Relaxed crystal structures

MgTiON (P4/mmm), relaxed in r2SCAN:
{"group": "P4/mmm", "cell": {"a": 2.962, "c": 4.352}, "sites": [["Ti", "1a", 0, 0, 0], ["N", "1c", 0.5, 0.5, 0], ["Mg", "1d", 0.5, 0.5, 0.5], ["O", "1b", 0, 0, 0.5]]}

Mg3Ti3O2N4 (P-3m1), relaxed in r2SCAN:
{"group": "P-3m1", "cell": {"a": 2.993, "c": 14.732}, "sites": [["Ti", "1a", 0, 0, 0], ["N", "2d", "1/3", "2/3", 0.0832], ["Ti", "2d", "2/3", "1/3", 0.1667], ["N", "2c", 0, 0, 0.2441], ["Mg", "2d", "1/3", "2/3", 0.3353], ["O", "2d", "2/3", "1/3", 0.4179], ["Mg", "1b", 0, 0, 0.5]]}

Mg7AlTi16O32 (P-43m), relaxed in r2SCAN:
{"group": "P-43m", "cell": {"a": 8.453}, "sites": [["Al", "1a", 0, 0, 0], ["Mg", "3c", 0, 0.5, 0.5], ["Mg", "4e", 0.2435, 0.2435, 0.2435], ["Ti", "4e", 0.6136, 0.6136, 0.6136], ["Ti", "12i", 0.1285, 0.1285, 0.6326], ["O", "4e", 0.3753, 0.3753, 0.3753], ["O", "12i", 0.8869, 0.8869, 0.3847], ["O", "4e", 0.88, 0.88, 0.88], ["O", "12i", 0.3671, 0.3671, 0.8641]]}

Mg4Ti7VO16 (R-3m), relaxed in r2SCAN:
{"group": "R-3m", "cell": {"a": 5.958, "c": 29.612}, "sites": [["V", "3a", 0, 0, 0], ["Ti", "3b", 0, 0, 0.5], ["Ti", "18h", 0.1597, 0.8403, 0.0826], ["Mg", "6c", 0, 0, 0.1896], ["Mg", "6c", 0, 0, 0.315], ["O", "6c", 0, 0, 0.1236], ["O", "6c", 0, 0, 0.3808], ["O", "18h", 0.8409, 0.1591, 0.0438], ["O", "18h", 0.8479, 0.1521, 0.5436]]}

ScTi7O12 (Pca21), relaxed in r2SCAN:
{"group": "Pca2_1", "cell": {"a": 9.522, "b": 9.503, "c": 9.493}, "sites": [["Sc", "4a", 0.0099, 0.2387, 0], ["Ti", "4a", 0.0057, 0.5344, 0.2469], ["Ti", "4a", 0.0084, 0.7363, 0.0019], ["Ti", "4a", 0.0281, 0.9715, 0.7651], ["Ti", "4a", 0.2177, 0.4995, 0.9995], ["Ti", "4a", 0.2196, 0.0192, 0.4777], ["Ti", "4a", 0.2369, 0.2278, 0.7234], ["Ti", "4a", 0.2474, 0.7551, 0.7861], ["O", "4a", 0.0854, 0.121, 0.6308], ["O", "4a", 0.0991, 0.6156, 0.8531], ["O", "4a", 0.0998, 0.3804, 0.1458], ["O", "4a", 0.0999, 0.8875, 0.3516], ["O", "4a", 0.1238, 0.1672, 0.3656], ["O", "4a", 0.1278, 0.6074, 0.407], ["O", "4a", 0.1296, 0.39, 0.5961], ["O", "4a", 0.1347, 0.8838, 0.9239], ["O", "4a", 0.1406, 0.0991, 0.1068], ["O", "4a", 0.1436, 0.8523, 0.6353], ["O", "4a", 0.1501, 0.3482, 0.8681], ["O", "4a", 0.1537, 0.6511, 0.1324]]}
